Relaxed structures from a DFT study of the ligand transfer F* + Sn(acac)2 → acac* + SnF(acac), which hands acac to a top Zn atom (originally bonded to 4 F and 1 O) on fluorinated wurtzite ZnO(10-10), with 11.9 F per nm²

They can include metastable forms and reference structures, such as a clean host or a free molecule. Learned potentials proposed many of the starting structures, and made any amorphous part.

A slab (C10F32H14O52SnZn64), relaxed in r2SCAN+rVV10 with the first 72 atoms held:
173
Lattice="12.232 0 0 -5.4269 10.9622 0 0 0 32.5" pbc="T T F"
F 7.604 2.604 6
F 3.189 5.344 6
F -1.225 8.085 6
F 6.592 10.825 6
F 5.708 0.108 6.566
F 1.293 2.848 6.566
F 9.11 5.589 6.566
F 4.696 8.329 6.566
Zn 0.763 1.065 7.164
Zn 8.58 3.806 7.164
Zn 4.166 6.546 7.164
Zn -0.249 9.287 7.164
Zn 6.806 1.475 7.353
Zn 2.391 4.216 7.353
Zn -2.023 6.957 7.353
Zn 5.794 9.697 7.353
O 2.419 0.333 7.753
O 10.237 3.073 7.753
O 5.822 5.814 7.753
O 1.407 8.554 7.753
F 8.484 0.379 7.923
F 4.069 3.119 7.923
F -0.345 5.86 7.923
F 7.472 8.6 7.923
O 11.643 0.29 8.563
Zn 10.093 1.431 8.645
O 7.228 3.031 8.563
Zn 5.678 4.171 8.645
O 2.813 5.771 8.563
Zn 1.264 6.912 8.645
O -1.601 8.512 8.563
Zn -3.151 9.652 8.645
Zn 3.641 1.34 8.679
Zn -0.774 4.081 8.679
Zn 7.043 6.822 8.679
Zn 2.629 9.562 8.679
F 5.519 0.695 8.988
F 1.105 3.436 8.988
F 8.922 6.176 8.988
F 4.507 8.917 8.988
Zn 12.2 0.006 10.413
Zn 7.785 2.747 10.413
Zn 3.371 5.487 10.413
Zn -1.044 8.228 10.413
O 9.46 1.704 10.505
O 5.045 4.444 10.505
O 0.63 7.185 10.505
O -3.784 9.925 10.505
O 3.331 1.725 10.573
O -1.083 4.466 10.573
O 6.734 7.206 10.573
O 2.319 9.947 10.573
Zn 6.114 0.017 10.766
Zn 1.699 2.757 10.766
Zn -2.716 5.498 10.766
Zn 5.102 8.238 10.766
Zn 9.171 0.023 11.44
Zn 10.832 2.724 11.447
Zn 4.756 2.763 11.44
Zn 0.342 5.504 11.44
Zn 6.417 5.465 11.447
Zn -4.073 8.244 11.44
Zn 2.002 8.205 11.447
Zn -2.412 10.946 11.447
O 0.27 1.677 11.48
O 6.446 1.766 11.519
O 8.087 4.417 11.48
O 2.031 4.507 11.519
O -2.384 7.247 11.519
O 3.673 7.158 11.48
O -0.742 9.898 11.48
O 5.433 9.988 11.519
O 2.479 0.318 13.339
O 8.634 0.344 13.296
O 4.24 3.133 13.312
Zn 8.621 4.058 13.345
O -0.179 5.847 13.311
O 5.9 5.783 13.34
Zn 4.219 6.815 13.333
O 1.454 8.519 13.302
O 7.654 8.614 13.309
Zn 0.794 1.353 13.356
Zn 6.989 1.41 13.38
O 10.3 3.01 13.364
Zn 2.557 4.146 13.385
Zn -1.835 6.902 13.376
Zn -0.214 9.562 13.35
Zn 5.986 9.654 13.377
Zn 7.356 6.846 14.031
Zn 3.917 1.385 14.069
Zn -0.539 4.125 14.113
Zn 2.883 9.58 14.079
O 5.553 0.346 14.228
O 8.985 5.804 14.221
O 4.552 8.572 14.194
O 1.116 3.096 14.257
O 7.263 3.08 14.326
O 2.857 5.828 14.312
O -1.58 8.573 14.33
O 11.691 0.351 14.367
Zn 9.972 1.325 14.419
Zn 5.596 4.108 14.405
Zn 1.178 6.86 14.355
Zn -3.255 9.615 14.414
F 6.771 7.482 15.828
F 3.288 2.04 15.852
F -1.052 4.802 15.936
F 2.084 9.801 15.878
O 9.159 1.345 16.149
Zn 9.284 5.421 16.122
Zn 4.892 8.166 16.062
Zn 0.434 10.93 16.122
Zn 0.063 0.132 16.236
Zn 1.384 2.747 16.152
Zn 7.917 2.752 16.191
O 5.041 4.417 16.25
Zn 3.531 5.602 16.154
O 0.645 7.22 16.183
Zn -0.944 8.313 16.183
O -3.814 9.912 16.259
F 6.196 1.761 16.873
F 1.987 4.496 16.864
F -2.548 7.22 16.881
F 5.41 9.864 16.912
O 8.043 4.418 17.038
O 3.658 7.237 17.054
O -0.808 9.953 17.083
O 0.301 1.713 17.218
Zn 4.547 2.858 17.422
Zn 0.409 5.742 17.395
Zn 8.008 8.328 17.417
Zn 9.227 0.08 17.531
Zn 2.026 8.135 17.501
Zn 6.395 5.158 17.628
Zn -2.476 10.69 17.621
F 3.485 1.492 18.303
F 6.952 6.938 18.263
F -0.276 4.327 18.43
F 2.617 9.809 18.355
H 8.139 2.099 18.613
Zn -0.745 2.348 18.689
F 5.34 3.995 18.809
F 1.071 6.982 18.762
F -3.444 9.449 18.814
F 10.367 0.771 18.924
C 7.959 2.322 19.668
H 6.888 2.409 19.829
O 9.957 3.596 19.813
C 8.682 3.58 20.027
H -5.272 10.86 20.142
H 8.372 1.488 20.24
H 1.715 0.603 20.522
O 0.018 2.563 20.537
H 6.884 4.505 20.625
C 7.954 4.639 20.557
H 7.831 7.884 20.717
C 0.74 0.354 20.946
Sn -0.751 4.847 20.88
C 8.48 5.886 20.933
O -2.512 6.156 20.99
H 6.51 6.759 21.127
C 7.555 7.004 21.302
C 0.06 1.603 21.396
H -4.568 10.589 21.746
H 7.708 7.253 22.355
O -1.57 3.824 22.629
C -0.496 1.682 22.671
C -1.297 2.716 23.189
H -0.37 0.814 23.302
H 9.216 2.615 24.429
C 10.298 2.522 24.535
H 10.539 1.561 24.982
H -1.612 3.327 25.198

A slab (C10F32H14O52SnZn64), relaxed in r2SCAN+rVV10 with the first 72 atoms held:
173
Lattice="12.232 0 0 -5.4269 10.9622 0 0 0 32.5" pbc="T T F"
F 7.604 2.604 6
F 3.189 5.344 6
F -1.225 8.085 6
F 6.592 10.825 6
F 5.708 0.108 6.566
F 1.293 2.848 6.566
F 9.11 5.589 6.566
F 4.696 8.329 6.566
Zn 0.763 1.065 7.164
Zn 8.58 3.806 7.164
Zn 4.166 6.546 7.164
Zn -0.249 9.287 7.164
Zn 6.806 1.475 7.353
Zn 2.391 4.216 7.353
Zn -2.023 6.957 7.353
Zn 5.794 9.697 7.353
O 2.419 0.333 7.753
O 10.237 3.073 7.753
O 5.822 5.814 7.753
O 1.407 8.554 7.753
F 8.484 0.379 7.923
F 4.069 3.119 7.923
F -0.345 5.86 7.923
F 7.472 8.6 7.923
O 11.643 0.29 8.563
Zn 10.093 1.431 8.645
O 7.228 3.031 8.563
Zn 5.678 4.171 8.645
O 2.813 5.771 8.563
Zn 1.264 6.912 8.645
O -1.601 8.512 8.563
Zn -3.151 9.652 8.645
Zn 3.641 1.34 8.679
Zn -0.774 4.081 8.679
Zn 7.043 6.822 8.679
Zn 2.629 9.562 8.679
F 5.519 0.695 8.988
F 1.105 3.436 8.988
F 8.922 6.176 8.988
F 4.507 8.917 8.988
Zn 12.2 0.006 10.413
Zn 7.785 2.747 10.413
Zn 3.371 5.487 10.413
Zn -1.044 8.228 10.413
O 9.46 1.704 10.505
O 5.045 4.444 10.505
O 0.63 7.185 10.505
O -3.784 9.925 10.505
O 3.331 1.725 10.573
O -1.083 4.466 10.573
O 6.734 7.206 10.573
O 2.319 9.947 10.573
Zn 6.114 0.017 10.766
Zn 1.699 2.757 10.766
Zn -2.716 5.498 10.766
Zn 5.102 8.238 10.766
Zn 9.171 0.023 11.44
Zn 10.832 2.724 11.447
Zn 4.756 2.763 11.44
Zn 0.342 5.504 11.44
Zn 6.417 5.465 11.447
Zn -4.073 8.244 11.44
Zn 2.002 8.205 11.447
Zn -2.412 10.946 11.447
O 0.27 1.677 11.48
O 6.446 1.766 11.519
O 8.087 4.417 11.48
O 2.031 4.507 11.519
O -2.384 7.247 11.519
O 3.673 7.158 11.48
O -0.742 9.898 11.48
O 5.433 9.988 11.519
O 2.479 0.318 13.339
O 8.634 0.344 13.297
O 4.241 3.132 13.312
Zn 8.62 4.058 13.345
O -0.178 5.848 13.311
O 5.9 5.783 13.34
Zn 4.219 6.815 13.333
O 1.455 8.519 13.303
O 7.654 8.614 13.309
Zn 0.795 1.353 13.355
Zn 6.989 1.409 13.38
O 10.3 3.009 13.364
Zn 2.558 4.147 13.385
Zn -1.835 6.902 13.376
Zn -0.213 9.562 13.35
Zn 5.986 9.654 13.378
Zn 7.355 6.846 14.031
Zn 3.918 1.384 14.069
Zn -0.539 4.125 14.111
Zn 2.883 9.58 14.081
O 5.554 0.345 14.229
O 8.985 5.804 14.221
O 4.552 8.573 14.194
O 1.116 3.097 14.255
O 7.264 3.079 14.327
O 2.857 5.828 14.312
O -1.58 8.573 14.33
O 11.692 0.352 14.367
Zn 9.972 1.325 14.419
Zn 5.596 4.107 14.406
Zn 1.178 6.86 14.356
Zn -3.254 9.615 14.414
F 6.771 7.483 15.828
F 3.29 2.04 15.851
F -1.052 4.802 15.933
F 2.084 9.798 15.882
O 9.161 1.344 16.15
Zn 1.387 2.749 16.148
Zn 9.285 5.42 16.121
Zn 4.893 8.168 16.063
Zn 0.434 10.93 16.124
Zn 0.065 0.134 16.236
Zn 7.917 2.75 16.191
Zn 3.531 5.602 16.155
O 0.646 7.22 16.184
Zn -0.944 8.314 16.183
O 5.04 4.415 16.25
O -3.813 9.912 16.259
F 6.194 1.762 16.873
F 1.986 4.496 16.869
F -2.548 7.22 16.879
F 5.413 9.865 16.911
O 8.044 4.416 17.038
O 3.659 7.237 17.054
O -0.806 9.952 17.085
O 0.309 1.715 17.218
Zn 4.543 2.857 17.422
Zn 0.409 5.744 17.397
Zn 8.008 8.326 17.416
Zn 9.235 0.085 17.536
Zn 2.029 8.138 17.502
Zn 6.395 5.155 17.629
Zn -2.476 10.687 17.621
F 3.48 1.491 18.305
F 6.954 6.933 18.263
F -0.295 4.336 18.429
F 2.635 9.806 18.358
H 8.143 2.103 18.616
Zn -0.733 2.355 18.689
F 5.338 3.993 18.809
F 1.076 6.982 18.763
F -3.443 9.444 18.814
F 10.378 0.779 18.925
C 7.959 2.318 19.672
H 6.887 2.399 19.83
O 9.951 3.597 19.834
C 8.675 3.577 20.04
H -5.223 10.896 20.125
H 8.374 1.483 20.24
H 1.762 0.658 20.481
O 0.028 2.586 20.531
H 6.868 4.495 20.624
C 7.939 4.631 20.568
H 7.805 7.875 20.758
C 0.799 0.391 20.921
Sn -0.765 4.858 20.887
C 8.457 5.876 20.961
O -2.536 6.148 21.036
H 6.483 6.743 21.138
C 7.525 6.989 21.329
C 0.114 1.63 21.391
H -4.483 10.622 21.712
H 7.663 7.227 22.388
O -1.539 3.815 22.647
C -0.4 1.709 22.684
C -1.215 2.725 23.214
H -0.232 0.85 23.318
H 9.343 2.611 24.512
C 10.429 2.531 24.582
H 10.697 1.575 25.026
H -1.467 3.343 25.23

A slab (C10F32H14O52SnZn64), relaxed in r2SCAN+rVV10 with the first 72 atoms held:
173
Lattice="12.232 0 0 -5.4269 10.9622 0 0 0 32.5" pbc="T T F"
F 7.604 2.604 6
F 3.189 5.344 6
F -1.225 8.085 6
F 6.592 10.825 6
F 5.708 0.108 6.566
F 1.293 2.848 6.566
F 9.11 5.589 6.566
F 4.696 8.329 6.566
Zn 0.763 1.065 7.164
Zn 8.58 3.806 7.164
Zn 4.166 6.546 7.164
Zn -0.249 9.287 7.164
Zn 6.806 1.475 7.353
Zn 2.391 4.216 7.353
Zn -2.023 6.957 7.353
Zn 5.794 9.697 7.353
O 2.419 0.333 7.753
O 10.237 3.073 7.753
O 5.822 5.814 7.753
O 1.407 8.554 7.753
F 8.484 0.379 7.923
F 4.069 3.119 7.923
F -0.345 5.86 7.923
F 7.472 8.6 7.923
O 11.643 0.29 8.563
Zn 10.093 1.431 8.645
O 7.228 3.031 8.563
Zn 5.678 4.171 8.645
O 2.813 5.771 8.563
Zn 1.264 6.912 8.645
O -1.601 8.512 8.563
Zn -3.151 9.652 8.645
Zn 3.641 1.34 8.679
Zn -0.774 4.081 8.679
Zn 7.043 6.822 8.679
Zn 2.629 9.562 8.679
F 5.519 0.695 8.988
F 1.105 3.436 8.988
F 8.922 6.176 8.988
F 4.507 8.917 8.988
Zn 12.2 0.006 10.413
Zn 7.785 2.747 10.413
Zn 3.371 5.487 10.413
Zn -1.044 8.228 10.413
O 9.46 1.704 10.505
O 5.045 4.444 10.505
O 0.63 7.185 10.505
O -3.784 9.925 10.505
O 3.331 1.725 10.573
O -1.083 4.466 10.573
O 6.734 7.206 10.573
O 2.319 9.947 10.573
Zn 6.114 0.017 10.766
Zn 1.699 2.757 10.766
Zn -2.716 5.498 10.766
Zn 5.102 8.238 10.766
Zn 9.171 0.023 11.44
Zn 10.832 2.724 11.447
Zn 4.756 2.763 11.44
Zn 0.342 5.504 11.44
Zn 6.417 5.465 11.447
Zn -4.073 8.244 11.44
Zn 2.002 8.205 11.447
Zn -2.412 10.946 11.447
O 0.27 1.677 11.48
O 6.446 1.766 11.519
O 8.087 4.417 11.48
O 2.031 4.507 11.519
O -2.384 7.247 11.519
O 3.673 7.158 11.48
O -0.742 9.898 11.48
O 5.433 9.988 11.519
O 2.485 0.313 13.343
O 8.618 0.333 13.282
Zn 0.802 1.342 13.349
O 4.243 3.136 13.31
Zn 8.614 4.063 13.349
O -0.18 5.844 13.307
O 5.89 5.796 13.338
Zn 4.211 6.835 13.347
O 1.455 8.506 13.308
O 7.647 8.615 13.31
Zn -0.208 9.559 13.349
Zn 6.991 1.424 13.386
O 10.296 3.01 13.354
Zn 2.567 4.156 13.38
Zn -1.837 6.898 13.374
Zn 5.976 9.648 13.383
Zn 7.343 6.853 14.048
Zn 3.926 1.384 14.062
Zn -0.528 4.115 14.09
Zn 2.864 9.587 14.097
O 5.559 0.344 14.225
O 1.128 3.088 14.248
O 8.976 5.813 14.217
O 4.542 8.587 14.231
O 7.257 3.093 14.335
O 2.851 5.831 14.321
O -1.572 8.567 14.328
O 11.694 0.354 14.372
Zn 9.968 1.318 14.38
Zn 5.592 4.12 14.406
Zn 1.162 6.854 14.373
Zn -3.248 9.602 14.41
F 6.732 7.491 15.842
F 3.341 2.062 15.852
F -1.05 4.763 15.901
F 2.03 9.736 15.891
O 9.093 1.288 16.065
Zn 1.442 2.747 16.124
Zn 9.31 5.409 16.109
Zn 4.865 8.218 16.117
Zn 0.423 10.94 16.123
Zn 0.077 0.116 16.224
Zn 7.946 2.756 16.211
Zn 3.491 5.61 16.171
O 0.621 7.165 16.207
Zn -0.937 8.298 16.184
O 5.026 4.447 16.251
O -3.815 9.883 16.253
F 6.231 1.752 16.881
F 1.932 4.507 16.903
F -2.545 7.209 16.873
O 8.063 4.424 17.034
F 5.395 9.926 16.984
O 3.641 7.24 17.084
O -0.809 9.942 17.075
O 0.483 1.646 17.258
Zn 4.616 2.876 17.43
Zn 8.007 8.305 17.428
Zn 0.328 5.713 17.471
Zn 1.991 8.134 17.499
Zn 9.184 0.158 17.551
Zn 6.41 5.188 17.574
Zn -2.483 10.654 17.621
F 3.582 1.47 18.285
F 6.944 6.93 18.277
F -0.556 4.344 18.422
F 2.674 9.799 18.355
Zn -0.543 2.378 18.661
F 10.078 1.303 18.828
F 5.49 3.96 18.791
F 0.992 7.02 18.773
F -3.425 9.412 18.81
H 3.593 5.883 19.395
O 2.644 3.498 20.178
H -1.822 4.5 20.329
C 3.302 5.736 20.44
O -0.017 2.454 20.548
H 2.256 6.037 20.508
Sn 2.304 1.443 20.636
H 9.646 2.939 20.597
C 3.451 4.293 20.788
C 10.259 3.711 21.07
H 3.924 6.377 21.061
O 4.309 1.544 21.417
C -0.647 3.13 21.445
C 4.447 3.9 21.685
C 4.877 2.587 21.886
H 9.734 4.123 21.928
H 6.85 1.827 22.009
H 5.048 4.688 22.116
O 1.892 2.085 22.675
C 6.132 2.327 22.663
C -0.149 3.328 22.731
H 6.575 3.239 23.058
C 1.045 2.823 23.266
H -0.761 3.921 23.395
H 5.912 1.636 23.479
C 1.401 3.169 24.683
H 2.298 3.794 24.665
H 1.661 2.256 25.222
H 0.606 3.697 25.204

A slab (C5F31H7O50Zn64), relaxed in r2SCAN+rVV10 with the first 72 atoms held:
157
Lattice="12.232 0 0 -5.4269 10.9622 0 0 0 32.5" pbc="T T F"
F 7.604 2.604 6
F 3.189 5.344 6
F -1.225 8.085 6
F 6.592 10.825 6
F 5.708 0.108 6.566
F 1.293 2.848 6.566
F 9.11 5.589 6.566
F 4.696 8.329 6.566
Zn 0.763 1.065 7.164
Zn 8.58 3.806 7.164
Zn 4.166 6.546 7.164
Zn -0.249 9.287 7.164
Zn 6.806 1.475 7.353
Zn 2.391 4.216 7.353
Zn -2.023 6.957 7.353
Zn 5.794 9.697 7.353
O 2.419 0.333 7.753
O 10.237 3.073 7.753
O 5.822 5.814 7.753
O 1.407 8.554 7.753
F 8.484 0.379 7.923
F 4.069 3.119 7.923
F -0.345 5.86 7.923
F 7.472 8.6 7.923
O 11.643 0.29 8.563
Zn 10.093 1.431 8.645
O 7.228 3.031 8.563
Zn 5.678 4.171 8.645
O 2.813 5.771 8.563
Zn 1.264 6.912 8.645
O -1.601 8.512 8.563
Zn -3.151 9.652 8.645
Zn 3.641 1.34 8.679
Zn -0.774 4.081 8.679
Zn 7.043 6.822 8.679
Zn 2.629 9.562 8.679
F 5.519 0.695 8.988
F 1.105 3.436 8.988
F 8.922 6.176 8.988
F 4.507 8.917 8.988
Zn 12.2 0.006 10.413
Zn 7.785 2.747 10.413
Zn 3.371 5.487 10.413
Zn -1.044 8.228 10.413
O 9.46 1.704 10.505
O 5.045 4.444 10.505
O 0.63 7.185 10.505
O -3.784 9.925 10.505
O 3.331 1.725 10.573
O -1.083 4.466 10.573
O 6.734 7.206 10.573
O 2.319 9.947 10.573
Zn 6.114 0.017 10.766
Zn 1.699 2.757 10.766
Zn -2.716 5.498 10.766
Zn 5.102 8.238 10.766
Zn 9.171 0.023 11.44
Zn 10.832 2.724 11.447
Zn 4.756 2.763 11.44
Zn 0.342 5.504 11.44
Zn 6.417 5.465 11.447
Zn -4.073 8.244 11.44
Zn 2.002 8.205 11.447
Zn -2.412 10.946 11.447
O 0.27 1.677 11.48
O 6.446 1.766 11.519
O 8.087 4.417 11.48
O 2.031 4.507 11.519
O -2.384 7.247 11.519
O 3.673 7.158 11.48
O -0.742 9.898 11.48
O 5.433 9.988 11.519
O 2.47 0.278 13.33
O 8.647 0.356 13.294
Zn 0.808 1.342 13.343
O 4.23 3.153 13.306
Zn 8.637 4.079 13.348
O -0.14 5.839 13.314
O 5.82 5.794 13.3
O 1.475 8.489 13.334
O 7.609 8.619 13.284
Zn -0.186 9.551 13.344
Zn 7.002 1.428 13.382
O 10.337 3.053 13.375
Zn 2.557 4.184 13.39
Zn -1.835 6.847 13.383
Zn 4.144 6.826 13.364
Zn 5.957 9.665 13.38
Zn 3.927 1.371 13.969
Zn 7.257 6.869 13.999
Zn 2.871 9.609 14.09
O 5.565 0.346 14.186
Zn -0.478 4.116 14.18
O 8.89 5.853 14.178
O 4.533 8.586 14.233
O 1.168 3.06 14.279
O 7.283 3.093 14.325
O -1.512 8.521 14.331
O 11.681 0.376 14.368
Zn 9.969 1.371 14.401
Zn 5.612 4.122 14.384
O 2.788 5.843 14.394
Zn -3.211 9.526 14.354
Zn 1.104 6.884 14.457
F -1.186 5.291 15.678
F 3.518 1.796 15.846
F 1.929 9.858 15.842
F 6.677 7.254 15.859
Zn 5.658 0.13 16.127
O 9.169 1.399 16.122
Zn 1.636 2.615 16.115
Zn 9.13 5.543 16.104
Zn 4.942 8.164 16.096
Zn -5.266 10.941 16.122
Zn 7.906 2.794 16.218
O 5.152 4.513 16.212
Zn 3.545 5.59 16.21
Zn -1.034 8.422 16.248
O -3.84 9.669 16.15
O 0.599 7.266 16.401
F 6.222 1.83 16.909
F -0.012 3.594 16.899
F -2.549 7.266 16.939
F 5.414 9.902 16.922
F 2.625 4.041 17.046
O 8.069 4.436 17.103
O 3.635 7.267 17.055
O -0.985 10.091 17.089
Zn 2.073 8.305 17.2
O 1.071 1.193 17.308
Zn 0.014 5.642 17.339
Zn 9.306 0.196 17.534
Zn 4.562 3.037 17.471
Zn 8.064 8.372 17.543
Zn 2.784 0.005 17.62
Zn 6.426 5.283 17.582
F 6.999 7.008 18.343
F 2.738 9.828 18.278
F 3.642 1.662 18.441
Zn -0.109 2.188 18.416
O -1.494 5.236 18.572
F 10.524 1.151 18.732
F 5.392 4.197 18.833
F -3.518 9.658 18.833
O 1.256 5.415 18.884
H 8.781 3.854 19.36
C -1.402 4.345 19.448
C 1.112 4.454 19.673
C -0.142 3.73 19.836
H 2.723 3.13 19.967
C 9.568 3.911 20.115
C 2.296 4.012 20.464
H 3.059 4.787 20.462
H 9.676 2.967 20.644
H -0.199 3.139 20.747
H 9.276 4.691 20.825
H 2.029 3.718 21.479
